Relaxed structures from a DFT study of an adlayer of SiH3 on Ni-terminated δ-Ni2Si(100) (axes b < a < c)

They can include metastable forms and reference structures, such as a clean host or a free molecule. Learned potentials proposed many of the starting structures, and made any amorphous part.

A slab (H3Ni48Si25), relaxed in rev-vdW-DF2 with the first 32 atoms held:
76
Lattice="10.2355 0 0 -0.551 10.2207 0 0 0 22.5" pbc="T T F"
Ni 0.311 1.679 6
Ni 7.85 4.234 6
Ni 5.154 6.789 6
Ni 2.457 9.344 6
Ni 4.737 0.949 6.646
Ni 2.041 3.504 6.646
Ni 9.58 6.059 6.646
Ni 6.883 8.614 6.646
Si 9.008 0.055 6.872
Si 6.311 2.61 6.872
Si 3.615 5.165 6.872
Si 0.918 7.72 6.872
Si 2.542 1.332 7.232
Si -0.155 3.887 7.232
Si 7.384 6.443 7.232
Si 4.687 8.998 7.232
Ni 8.507 2.226 7.459
Ni 5.81 4.782 7.459
Ni 3.114 7.337 7.459
Ni 0.417 9.892 7.459
Ni 6.777 0.401 8.104
Ni 4.081 2.956 8.104
Ni 1.384 5.511 8.104
Ni 8.923 8.067 8.104
Ni 0.762 2.154 8.508
Ni 8.3 4.709 8.508
Ni 5.604 7.264 8.508
Ni 2.907 9.819 8.508
Ni 9.268 0.329 9.154
Ni 6.571 2.884 9.154
Ni 3.874 5.439 9.154
Ni 1.178 7.994 9.154
Si 4.997 1.223 9.347
Si 2.304 3.773 9.343
Si 9.838 6.332 9.329
Si 7.138 8.892 9.343
Si 8.734 2.46 9.787
Si 6.031 5.021 9.787
Si 3.344 7.575 9.78
Si 0.643 10.135 9.78
Ni 2.777 1.582 9.931
Ni 0.078 4.137 9.921
Ni 7.62 6.689 9.921
Ni 4.924 9.246 9.931
Ni 7.197 0.845 10.542
Ni 4.502 3.4 10.542
Ni 1.825 5.929 10.566
Ni 9.316 8.529 10.566
Ni 0.353 1.712 11.045
Ni 7.859 4.243 11.04
Ni 5.184 6.833 11.045
Ni 2.501 9.39 11.036
Ni 4.722 0.932 11.575
Ni 2.026 3.498 11.583
Ni 9.52 5.997 11.57
Ni 6.878 8.599 11.583
Si 0.892 7.693 11.943
Ni 8.481 2.186 12.234
Si -0.156 3.82 12.226
Ni 5.771 4.754 12.233
Si 7.317 6.438 12.226
Ni 3.1 7.313 12.235
Ni 0.394 9.877 12.234
Si 2.53 1.322 12.259
Si 6.248 2.543 12.284
Si 3.542 5.09 12.297
Si 4.678 8.986 12.259
Si 8.386 10.199 12.296
Ni 6.735 0.368 12.909
Ni 4.05 2.912 12.909
Ni 1.315 5.505 12.961
Ni 8.92 7.997 12.961
Si 9.652 6.136 13.991
H 0.987 5.97 14.496
H 9.402 7.695 14.496
H 8.855 5.294 14.925

A slab (H3Ni48Si25), relaxed in rev-vdW-DF2 with the first 32 atoms held:
76
Lattice="10.2355 0 0 -0.551 10.2207 0 0 0 22.5" pbc="T T F"
Ni 0.311 1.679 6
Ni 7.85 4.234 6
Ni 5.154 6.789 6
Ni 2.457 9.344 6
Ni 4.737 0.949 6.646
Ni 2.041 3.504 6.646
Ni 9.58 6.059 6.646
Ni 6.883 8.614 6.646
Si 9.008 0.055 6.872
Si 6.311 2.61 6.872
Si 3.615 5.165 6.872
Si 0.918 7.72 6.872
Si 2.542 1.332 7.232
Si -0.155 3.887 7.232
Si 7.384 6.443 7.232
Si 4.687 8.998 7.232
Ni 8.507 2.226 7.459
Ni 5.81 4.782 7.459
Ni 3.114 7.337 7.459
Ni 0.417 9.892 7.459
Ni 6.777 0.401 8.104
Ni 4.081 2.956 8.104
Ni 1.384 5.511 8.104
Ni 8.923 8.067 8.104
Ni 0.762 2.154 8.508
Ni 8.3 4.709 8.508
Ni 5.604 7.264 8.508
Ni 2.907 9.819 8.508
Ni 9.268 0.329 9.154
Ni 6.571 2.884 9.154
Ni 3.874 5.439 9.154
Ni 1.178 7.994 9.154
Si 9.825 6.319 9.241
Si 4.997 1.223 9.354
Si 2.312 3.769 9.35
Si 7.133 8.899 9.35
Si 8.734 2.461 9.796
Si 6.032 5.021 9.796
Si 3.357 7.574 9.778
Si 0.641 10.148 9.778
Ni 2.779 1.584 9.943
Ni 0.086 4.125 9.897
Ni 7.609 6.696 9.897
Ni 4.926 9.248 9.943
Ni 7.196 0.849 10.545
Ni 4.505 3.398 10.545
Ni 1.845 5.908 10.562
Ni 9.294 8.548 10.562
Ni 2.502 9.392 11.026
Ni 0.354 1.706 11.062
Ni 7.879 4.264 11.069
Ni 5.178 6.834 11.062
Ni 9.554 6.032 11.44
Ni 4.722 0.933 11.585
Ni 2.01 3.509 11.599
Ni 6.889 8.583 11.599
Si 0.905 7.706 11.78
Ni 8.487 2.187 12.238
Si -0.18 3.877 12.212
Ni 5.771 4.76 12.238
Si 7.375 6.417 12.212
Si 2.529 1.325 12.271
Si 6.248 2.544 12.285
Si 3.528 5.103 12.312
Ni 3.086 7.327 12.271
Si 4.681 8.985 12.271
Ni 0.409 9.863 12.271
Si 8.399 10.185 12.312
Ni 6.746 0.365 12.908
Ni 4.047 2.923 12.908
Ni 1.275 5.552 12.967
Ni 8.97 7.96 12.967
Si 0.573 7.356 14.158
H 0.803 5.73 14.498
H 9.172 7.498 14.497
H 1.215 8.034 15.317

A slab (H6Ni48Si26), relaxed in rev-vdW-DF2 with the first 32 atoms held:
80
Lattice="10.2355 0 0 -0.551 10.2207 0 0 0 22.5" pbc="T T F"
Ni 0.311 1.679 6
Ni 7.85 4.234 6
Ni 5.154 6.789 6
Ni 2.457 9.344 6
Ni 4.737 0.949 6.646
Ni 2.041 3.504 6.646
Ni 9.58 6.059 6.646
Ni 6.883 8.614 6.646
Si 9.008 0.055 6.872
Si 6.311 2.61 6.872
Si 3.615 5.165 6.872
Si 0.918 7.72 6.872
Si 2.542 1.332 7.232
Si -0.155 3.887 7.232
Si 7.384 6.443 7.232
Si 4.687 8.998 7.232
Ni 8.507 2.226 7.459
Ni 5.81 4.782 7.459
Ni 3.114 7.337 7.459
Ni 0.417 9.892 7.459
Ni 6.777 0.401 8.104
Ni 4.081 2.956 8.104
Ni 1.384 5.511 8.104
Ni 8.923 8.067 8.104
Ni 0.762 2.154 8.508
Ni 8.3 4.709 8.508
Ni 5.604 7.264 8.508
Ni 2.907 9.819 8.508
Ni 9.268 0.329 9.154
Ni 6.571 2.884 9.154
Ni 3.874 5.439 9.154
Ni 1.178 7.994 9.154
Si 4.995 1.221 9.338
Si 2.299 3.777 9.329
Si 9.838 6.332 9.338
Si 7.141 8.887 9.329
Si 8.731 2.473 9.775
Si 6.044 5.019 9.775
Si 3.338 7.583 9.776
Si 0.65 10.129 9.776
Ni 2.78 1.585 9.925
Ni 0.084 4.139 9.925
Ni 7.622 6.695 9.925
Ni 4.927 9.249 9.925
Ni 7.181 0.865 10.569
Ni 4.522 3.385 10.569
Ni 1.788 5.975 10.569
Ni 9.364 8.495 10.569
Ni 0.336 1.705 11.028
Ni 7.883 4.268 11.045
Ni 5.178 6.815 11.028
Ni 2.49 9.379 11.045
Ni 4.746 0.958 11.587
Ni 1.995 3.455 11.572
Ni 9.588 6.068 11.587
Ni 6.837 8.566 11.572
Si 8.987 0.033 11.964
Si 3.594 5.143 11.964
Si 2.557 1.273 12.229
Si 10.021 3.9 12.229
Si 7.399 6.383 12.229
Si 4.628 9.01 12.229
Ni 8.484 2.213 12.255
Si 6.25 2.545 12.295
Ni 5.798 4.758 12.255
Ni 3.091 7.324 12.255
Si 0.856 7.655 12.296
Ni 0.406 9.868 12.255
Ni 6.78 0.341 12.971
Ni 4.021 2.957 12.971
Ni 1.387 5.451 12.971
Ni 8.862 8.067 12.97
Si 2.117 3.582 13.992
Si 6.957 8.695 13.992
H 7.262 0.032 14.504
H 3.686 3.421 14.504
H 1.869 5.14 14.504
H 8.527 8.531 14.504
H 1.314 2.735 14.918
H 6.156 7.847 14.919

A slab (H6Ni48Si26), relaxed in rev-vdW-DF2 with the first 32 atoms held:
80
Lattice="10.2355 0 0 -0.551 10.2207 0 0 0 22.5" pbc="T T F"
Ni 0.311 1.679 6
Ni 7.85 4.234 6
Ni 5.154 6.789 6
Ni 2.457 9.344 6
Ni 4.737 0.949 6.646
Ni 2.041 3.504 6.646
Ni 9.58 6.059 6.646
Ni 6.883 8.614 6.646
Si 9.008 0.055 6.872
Si 6.311 2.61 6.872
Si 3.615 5.165 6.872
Si 0.918 7.72 6.872
Si 2.542 1.332 7.232
Si -0.155 3.887 7.232
Si 7.384 6.443 7.232
Si 4.687 8.998 7.232
Ni 8.507 2.226 7.459
Ni 5.81 4.782 7.459
Ni 3.114 7.337 7.459
Ni 0.417 9.892 7.459
Ni 6.777 0.401 8.104
Ni 4.081 2.956 8.104
Ni 1.384 5.511 8.104
Ni 8.923 8.067 8.104
Ni 0.762 2.154 8.508
Ni 8.3 4.709 8.508
Ni 5.604 7.264 8.508
Ni 2.907 9.819 8.508
Ni 9.268 0.329 9.154
Ni 6.571 2.884 9.154
Ni 3.874 5.439 9.154
Ni 1.178 7.994 9.154
Si 9.825 6.317 9.242
Si 4.996 1.222 9.335
Si 2.306 3.772 9.345
Si 7.136 8.894 9.345
Si 8.741 2.464 9.786
Si 6.035 5.028 9.786
Si 3.362 7.575 9.771
Si 0.641 10.153 9.771
Ni 2.783 1.587 9.935
Ni 0.091 4.128 9.903
Ni 7.611 6.701 9.903
Ni 4.929 9.253 9.935
Ni 7.219 0.83 10.573
Ni 4.485 3.421 10.573
Ni 1.851 5.917 10.563
Ni 9.303 8.555 10.563
Ni 2.486 9.375 11.016
Ni 0.349 1.706 11.067
Ni 7.893 4.279 11.06
Ni 5.179 6.828 11.067
Ni 9.564 6.043 11.442
Ni 4.694 0.903 11.58
Ni 2.036 3.525 11.605
Ni 6.904 8.611 11.605
Si 0.907 7.709 11.779
Si 6.296 2.594 11.961
Si 2.483 1.349 12.238
Si -0.163 3.885 12.221
Si 7.383 6.435 12.221
Si 4.707 8.94 12.238
Ni 8.503 2.203 12.255
Ni 5.787 4.777 12.255
Si 3.539 5.115 12.317
Ni 3.083 7.333 12.299
Ni 0.415 9.861 12.299
Si 8.411 10.197 12.317
Ni 6.726 0.403 12.974
Ni 4.086 2.906 12.974
Ni 1.283 5.565 12.973
Ni 8.982 7.969 12.973
Si 4.817 1.034 13.993
Si 0.596 7.38 14.16
H 6.383 0.868 14.507
H 4.57 2.59 14.506
H 0.823 5.752 14.504
H 9.194 7.518 14.504
H 4.013 0.188 14.921
H 1.237 8.055 15.323

A slab (H9Ni48Si27), relaxed in rev-vdW-DF2 with the first 32 atoms held:
84
Lattice="10.2355 0 0 -0.551 10.2207 0 0 0 22.5" pbc="T T F"
Ni 0.311 1.679 6
Ni 7.85 4.234 6
Ni 5.154 6.789 6
Ni 2.457 9.344 6
Ni 4.737 0.949 6.646
Ni 2.041 3.504 6.646
Ni 9.58 6.059 6.646
Ni 6.883 8.614 6.646
Si 9.008 0.055 6.872
Si 6.311 2.61 6.872
Si 3.615 5.165 6.872
Si 0.918 7.72 6.872
Si 2.542 1.332 7.232
Si -0.155 3.887 7.232
Si 7.384 6.443 7.232
Si 4.687 8.998 7.232
Ni 8.507 2.226 7.459
Ni 5.81 4.782 7.459
Ni 3.114 7.337 7.459
Ni 0.417 9.892 7.459
Ni 6.777 0.401 8.104
Ni 4.081 2.956 8.104
Ni 1.384 5.511 8.104
Ni 8.923 8.067 8.104
Ni 0.762 2.154 8.508
Ni 8.3 4.709 8.508
Ni 5.604 7.264 8.508
Ni 2.907 9.819 8.508
Ni 9.268 0.329 9.154
Ni 6.571 2.884 9.154
Ni 3.874 5.439 9.154
Ni 1.178 7.994 9.154
Si 4.993 1.219 9.307
Si 2.303 3.779 9.308
Si 7.144 8.891 9.309
Si 9.848 6.343 9.354
Si 8.749 2.502 9.709
Si 6.072 5.038 9.709
Si 3.352 7.572 9.788
Si 0.639 10.143 9.788
Ni 2.786 1.592 9.915
Ni 0.085 4.144 9.919
Ni 7.628 6.695 9.919
Ni 4.934 9.256 9.915
Ni 7.262 0.922 10.617
Ni 4.575 3.468 10.617
Ni 1.786 5.962 10.572
Ni 9.351 8.492 10.571
Ni 2.457 9.344 11.042
Ni 0.209 1.713 11.088
Ni 7.813 4.195 11.098
Ni 5.193 6.689 11.088
Ni 4.689 0.898 11.542
Ni 2.029 3.434 11.539
Ni 6.814 8.599 11.539
Ni 9.564 6.042 11.6
Si 8.96 0.056 12.039
Si 6.19 2.482 12.033
Si 3.619 5.118 12.04
Si 2.516 1.244 12.21
Si -0.145 3.85 12.182
Si 7.347 6.45 12.182
Si 4.601 8.968 12.21
Ni 0.377 9.851 12.25
Ni 3.075 7.295 12.25
Si 0.837 7.635 12.289
Ni 8.441 2.258 12.623
Ni 5.845 4.718 12.624
Ni 6.701 0.328 12.979
Ni 4.012 2.877 12.979
Ni 1.404 5.417 12.967
Ni 8.828 8.082 12.967
Si 7.78 4.16 13.626
Si 2.089 3.525 13.973
Si 6.901 8.663 13.973
H 8.045 2.581 14.162
H 6.19 4.341 14.163
H 3.622 3.297 14.528
H 1.844 5.076 14.509
H 8.464 8.501 14.508
H 6.591 10.182 14.528
H 8.565 4.987 14.58
H 1.246 2.668 14.854
H 6.091 7.775 14.854

A slab (H9Ni48Si27), relaxed in rev-vdW-DF2 with the first 32 atoms held:
84
Lattice="10.2355 0 0 -0.551 10.2207 0 0 0 22.5" pbc="T T F"
Ni 0.311 1.679 6
Ni 7.85 4.234 6
Ni 5.154 6.789 6
Ni 2.457 9.344 6
Ni 4.737 0.949 6.646
Ni 2.041 3.504 6.646
Ni 9.58 6.059 6.646
Ni 6.883 8.614 6.646
Si 9.008 0.055 6.872
Si 6.311 2.61 6.872
Si 3.615 5.165 6.872
Si 0.918 7.72 6.872
Si 2.542 1.332 7.232
Si -0.155 3.887 7.232
Si 7.384 6.443 7.232
Si 4.687 8.998 7.232
Ni 8.507 2.226 7.459
Ni 5.81 4.782 7.459
Ni 3.114 7.337 7.459
Ni 0.417 9.892 7.459
Ni 6.777 0.401 8.104
Ni 4.081 2.956 8.104
Ni 1.384 5.511 8.104
Ni 8.923 8.067 8.104
Ni 0.762 2.154 8.508
Ni 8.3 4.709 8.508
Ni 5.604 7.264 8.508
Ni 2.907 9.819 8.508
Ni 9.268 0.329 9.154
Ni 6.571 2.884 9.154
Ni 3.874 5.439 9.154
Ni 1.178 7.994 9.154
Si 4.998 1.214 9.34
Si 2.298 3.772 9.316
Si 9.837 6.332 9.31
Si 7.133 8.888 9.329
Si 8.747 2.474 9.766
Si 6.048 5.03 9.772
Si 3.351 7.582 9.759
Si 0.645 10.139 9.78
Ni 2.788 1.576 9.93
Ni 0.095 4.147 9.918
Ni 7.619 6.702 9.919
Ni 4.921 9.247 9.945
Ni 4.501 3.401 10.546
Ni 7.213 0.846 10.573
Ni 1.833 5.981 10.588
Ni 9.32 8.524 10.562
Ni 0.348 1.74 11.05
Ni 7.92 4.288 11.039
Ni 2.468 9.325 11.037
Ni 5.149 6.803 11.059
Ni 9.594 6.06 11.539
Ni 4.709 0.871 11.607
Ni 2.043 3.515 11.555
Ni 6.849 8.603 11.568
Si 6.293 2.585 11.916
Si 8.979 0.032 12.085
Si 3.578 5.11 12.137
Si 0.856 7.676 12.144
Si 2.487 1.348 12.229
Si -0.144 3.898 12.248
Ni 5.815 4.758 12.245
Si 7.396 6.406 12.212
Ni 0.402 9.885 12.245
Ni 8.492 2.228 12.252
Si 4.648 8.91 12.254
Ni 3.079 7.303 12.402
Ni 4.078 2.924 12.935
Ni 8.867 8.052 12.942
Ni 6.774 0.269 13.033
Ni 1.372 5.497 13.005
Si 4.811 1.065 13.959
H 6.388 1.004 14.432
Si 7.318 8.913 14.408
H 4.566 2.632 14.461
H 8.782 8.037 14.498
H 1.403 5.547 14.626
Si 2.561 6.742 14.552
H 4.066 0.237 14.951
H 6.368 7.917 15.002
H 3.661 6.133 15.364
H 1.917 7.813 15.376
H 7.755 9.825 15.516

A slab (H9Ni48Si27), relaxed in rev-vdW-DF2 with the first 32 atoms held:
84
Lattice="10.2355 0 0 -0.551 10.2207 0 0 0 22.5" pbc="T T F"
Ni 0.311 1.679 6
Ni 7.85 4.234 6
Ni 5.154 6.789 6
Ni 2.457 9.344 6
Ni 4.737 0.949 6.646
Ni 2.041 3.504 6.646
Ni 9.58 6.059 6.646
Ni 6.883 8.614 6.646
Si 9.008 0.055 6.872
Si 6.311 2.61 6.872
Si 3.615 5.165 6.872
Si 0.918 7.72 6.872
Si 2.542 1.332 7.232
Si -0.155 3.887 7.232
Si 7.384 6.443 7.232
Si 4.687 8.998 7.232
Ni 8.507 2.226 7.459
Ni 5.81 4.782 7.459
Ni 3.114 7.337 7.459
Ni 0.417 9.892 7.459
Ni 6.777 0.401 8.104
Ni 4.081 2.956 8.104
Ni 1.384 5.511 8.104
Ni 8.923 8.067 8.104
Ni 0.762 2.154 8.508
Ni 8.3 4.709 8.508
Ni 5.604 7.264 8.508
Ni 2.907 9.819 8.508
Ni 9.268 0.329 9.154
Ni 6.571 2.884 9.154
Ni 3.874 5.439 9.154
Ni 1.178 7.994 9.154
Si 4.993 1.218 9.324
Si 2.305 3.78 9.322
Si 9.842 6.34 9.344
Si 7.147 8.891 9.328
Si 8.752 2.491 9.711
Si 6.059 5.024 9.744
Si 3.352 7.577 9.788
Si 0.636 10.142 9.79
Ni 2.776 1.588 9.923
Ni 0.095 4.145 9.91
Ni 7.622 6.694 9.927
Ni 4.94 9.255 9.925
Ni 7.252 0.94 10.629
Ni 4.546 3.428 10.593
Ni 1.793 5.965 10.57
Ni 9.352 8.498 10.572
Ni 7.893 4.219 10.993
Ni 2.454 9.344 11.047
Ni 0.213 1.72 11.083
Ni 5.194 6.724 11.072
Ni 4.687 0.897 11.565
Ni 1.996 3.444 11.556
Ni 9.577 6.059 11.589
Ni 6.832 8.568 11.56
Si 3.635 5.11 12.034
Si 8.951 0.075 12.051
Si 6.186 2.479 12.091
Si 2.514 1.26 12.221
Si -0.197 3.892 12.195
Si 7.393 6.395 12.226
Si 4.613 8.961 12.216
Ni 3.085 7.287 12.256
Si 0.851 7.652 12.289
Ni 0.37 9.866 12.254
Ni 5.904 4.684 12.422
Ni 8.415 2.314 12.596
Ni 6.717 0.31 12.988
Ni 4.005 2.907 12.979
Ni 1.391 5.435 12.969
Ni 8.848 8.075 12.973
Si 2.089 3.549 13.981
Si 6.923 8.654 13.987
H 8.429 2.563 14.136
Si 7.325 3.876 14.081
H 3.635 3.338 14.52
H 1.856 5.103 14.506
H 8.489 8.51 14.512
H 6.608 10.179 14.534
H 8.3 4.899 14.588
H 1.257 2.697 14.878
H 6.12 7.768 14.877
H 6.542 3.353 15.248

A slab (H9Ni48Si27), relaxed in rev-vdW-DF2 with the first 32 atoms held:
84
Lattice="10.2355 0 0 -0.551 10.2207 0 0 0 22.5" pbc="T T F"
Ni 0.311 1.679 6
Ni 7.85 4.234 6
Ni 5.154 6.789 6
Ni 2.457 9.344 6
Ni 4.737 0.949 6.646
Ni 2.041 3.504 6.646
Ni 9.58 6.059 6.646
Ni 6.883 8.614 6.646
Si 9.008 0.055 6.872
Si 6.311 2.61 6.872
Si 3.615 5.165 6.872
Si 0.918 7.72 6.872
Si 2.542 1.332 7.232
Si -0.155 3.887 7.232
Si 7.384 6.443 7.232
Si 4.687 8.998 7.232
Ni 8.507 2.226 7.459
Ni 5.81 4.782 7.459
Ni 3.114 7.337 7.459
Ni 0.417 9.892 7.459
Ni 6.777 0.401 8.104
Ni 4.081 2.956 8.104
Ni 1.384 5.511 8.104
Ni 8.923 8.067 8.104
Ni 0.762 2.154 8.508
Ni 8.3 4.709 8.508
Ni 5.604 7.264 8.508
Ni 2.907 9.819 8.508
Ni 9.268 0.329 9.154
Ni 6.571 2.884 9.154
Ni 3.874 5.439 9.154
Ni 1.178 7.994 9.154
Si 4.977 1.202 9.258
Si 2.3 3.784 9.346
Si 7.149 8.888 9.346
Si 9.847 6.342 9.386
Si 8.767 2.5 9.702
Si 6.069 5.056 9.702
Si 3.353 7.569 9.799
Si 0.636 10.144 9.799
Ni 2.777 1.595 9.922
Ni 0.101 4.149 9.944
Ni 7.631 6.712 9.944
Ni 4.937 9.247 9.922
Ni 7.314 0.845 10.596
Ni 4.495 3.517 10.596
Ni 1.792 5.963 10.592
Ni 9.352 8.499 10.592
Ni 7.87 4.256 10.966
Ni 2.462 9.35 11.046
Ni 0.209 1.736 11.098
Ni 5.216 6.69 11.098
Ni 4.719 0.929 11.494
Ni 2.046 3.416 11.614
Ni 9.572 6.051 11.648
Ni 6.795 8.614 11.614
Si 6.281 2.578 11.653
Si 8.959 0.102 12.098
Si 3.665 5.118 12.098
Si 2.562 1.239 12.224
Si -0.194 3.883 12.239
Si 7.382 6.403 12.24
Si 4.593 9.013 12.224
Ni 3.092 7.3 12.255
Si 0.847 7.646 12.334
Ni 0.381 9.869 12.255
Ni 8.403 2.326 12.61
Ni 5.915 4.683 12.611
Ni 1.425 5.411 12.998
Ni 8.821 8.103 12.998
Ni 6.642 0.502 13.051
Ni 4.189 2.826 13.051
Si 6.575 2.887 14.043
Si 2.154 3.491 13.959
Si 6.864 8.727 13.959
H 8.29 2.959 14.073
H 6.553 4.603 14.075
H 7.106 0.025 14.533
H 3.687 3.264 14.533
H 1.903 5.031 14.527
H 8.415 8.56 14.527
H 1.334 2.63 14.86
H 6.049 7.862 14.861
H 6.375 2.67 15.508

A slab (H12Ni48Si28), relaxed in rev-vdW-DF2 with the first 32 atoms held:
88
Lattice="10.2355 0 0 -0.551 10.2207 0 0 0 22.5" pbc="T T F"
Ni 0.311 1.679 6
Ni 7.85 4.234 6
Ni 5.154 6.789 6
Ni 2.457 9.344 6
Ni 4.737 0.949 6.646
Ni 2.041 3.504 6.646
Ni 9.58 6.059 6.646
Ni 6.883 8.614 6.646
Si 9.008 0.055 6.872
Si 6.311 2.61 6.872
Si 3.615 5.165 6.872
Si 0.918 7.72 6.872
Si 2.542 1.332 7.232
Si -0.155 3.887 7.232
Si 7.384 6.443 7.232
Si 4.687 8.998 7.232
Ni 8.507 2.226 7.459
Ni 5.81 4.782 7.459
Ni 3.114 7.337 7.459
Ni 0.417 9.892 7.459
Ni 6.777 0.401 8.104
Ni 4.081 2.956 8.104
Ni 1.384 5.511 8.104
Ni 8.923 8.067 8.104
Ni 0.762 2.154 8.508
Ni 8.3 4.709 8.508
Ni 5.604 7.264 8.508
Ni 2.907 9.819 8.508
Ni 9.268 0.329 9.154
Ni 6.571 2.884 9.154
Ni 3.874 5.439 9.154
Ni 1.178 7.994 9.154
Si 2.313 3.779 9.326
Si 9.828 6.322 9.269
Si 7.143 8.901 9.326
Si 5.002 1.228 9.362
Si 8.761 2.488 9.73
Si 6.058 5.049 9.73
Si 3.389 7.598 9.713
Si 0.663 10.181 9.713
Ni 2.794 1.607 9.942
Ni 0.099 4.143 9.911
Ni 7.625 6.709 9.911
Ni 4.949 9.265 9.942
Ni 7.273 0.909 10.649
Ni 4.561 3.478 10.649
Ni 1.925 5.941 10.604
Ni 9.323 8.63 10.604
Ni 2.425 9.311 10.977
Ni 0.224 1.573 11.148
Ni 7.764 4.143 11.129
Ni 5.053 6.696 11.148
Ni 9.514 5.989 11.5
Ni 4.647 0.853 11.608
Ni 1.97 3.452 11.577
Ni 6.835 8.54 11.577
Si 0.84 7.638 11.673
Si 6.15 2.44 12.07
Si 3.558 5.151 12.145
Si 8.447 10.218 12.145
Si 2.469 1.236 12.22
Si -0.202 3.816 12.163
Si 7.315 6.391 12.163
Si 4.595 8.92 12.219
Ni 2.973 7.378 12.625
Ni 0.466 9.753 12.625
Ni 8.424 2.213 12.651
Ni 5.801 4.698 12.651
Ni 6.716 0.261 13.003
Ni 3.944 2.888 13.002
Ni 1.244 5.529 13.028
Ni 8.948 7.928 13.028
Si 7.727 4.104 13.656
Si 1.982 3.537 13.947
Si 6.92 8.558 13.947
Si 1.142 7.956 14.046
H 2.846 8.006 14.099
H 1.099 9.66 14.099
H 8.007 2.543 14.197
H 6.153 4.299 14.197
H 3.5 3.314 14.546
H 1.671 5.056 14.525
H 8.452 8.329 14.525
H 6.615 10.061 14.546
H 8.54 4.962 14.561
H 1.131 2.67 14.811
H 6.099 7.66 14.811
H 0.878 7.677 15.491

A slab (H12Ni48Si28), relaxed in rev-vdW-DF2 with the first 32 atoms held:
88
Lattice="10.2355 0 0 -0.551 10.2207 0 0 0 22.5" pbc="T T F"
Ni 0.311 1.679 6
Ni 7.85 4.234 6
Ni 5.154 6.789 6
Ni 2.457 9.344 6
Ni 4.737 0.949 6.646
Ni 2.041 3.504 6.646
Ni 9.58 6.059 6.646
Ni 6.883 8.614 6.646
Si 9.008 0.055 6.872
Si 6.311 2.61 6.872
Si 3.615 5.165 6.872
Si 0.918 7.72 6.872
Si 2.542 1.332 7.232
Si -0.155 3.887 7.232
Si 7.384 6.443 7.232
Si 4.687 8.998 7.232
Ni 8.507 2.226 7.459
Ni 5.81 4.782 7.459
Ni 3.114 7.337 7.459
Ni 0.417 9.892 7.459
Ni 6.777 0.401 8.104
Ni 4.081 2.956 8.104
Ni 1.384 5.511 8.104
Ni 8.923 8.067 8.104
Ni 0.762 2.154 8.508
Ni 8.3 4.709 8.508
Ni 5.604 7.264 8.508
Ni 2.907 9.819 8.508
Ni 9.268 0.329 9.154
Ni 6.571 2.884 9.154
Ni 3.874 5.439 9.154
Ni 1.178 7.994 9.154
Si 4.996 1.226 9.327
Si 2.309 3.782 9.319
Si 9.838 6.336 9.327
Si 7.151 8.893 9.319
Si 8.77 2.486 9.722
Si 3.377 7.596 9.722
Si 6.044 5.036 9.76
Si 0.651 10.146 9.76
Ni 2.775 1.587 9.924
Ni 0.109 4.154 9.913
Ni 7.617 6.697 9.924
Ni 4.951 9.264 9.913
Ni 7.268 0.925 10.635
Ni 4.527 3.434 10.596
Ni 1.875 6.035 10.634
Ni 9.369 8.544 10.596
Ni 7.861 4.185 10.994
Ni 2.467 9.295 10.994
Ni 0.23 1.625 11.119
Ni 5.073 6.735 11.119
Ni 1.988 3.442 11.546
Ni 6.83 8.553 11.546
Ni 4.675 0.885 11.563
Ni 9.517 5.995 11.563
Si 8.985 0.031 12.104
Si 6.179 2.472 12.07
Si 3.591 5.141 12.104
Si 0.785 7.582 12.069
Si 2.504 1.271 12.214
Si 10.023 3.838 12.18
Si 7.346 6.381 12.213
Si 4.63 8.948 12.18
Ni 5.866 4.678 12.416
Ni 0.473 9.788 12.416
Ni 8.405 2.275 12.594
Ni 3.012 7.385 12.593
Ni 6.716 0.289 12.986
Ni 3.99 2.911 12.982
Ni 1.322 5.4 12.986
Ni 8.832 8.021 12.982
Si 2.055 3.51 13.977
Si 6.897 8.619 13.977
H 8.434 2.544 14.127
Si 7.302 3.843 14.06
H 3.04 7.652 14.126
Si 1.908 8.952 14.06
H 3.594 3.317 14.532
H 1.746 5.028 14.537
H 8.436 8.425 14.531
H 6.59 10.138 14.538
H 8.265 4.876 14.573
H 2.871 9.985 14.573
H 1.223 2.614 14.832
H 6.065 7.723 14.831
H 6.519 3.314 15.225
H 1.124 8.421 15.224
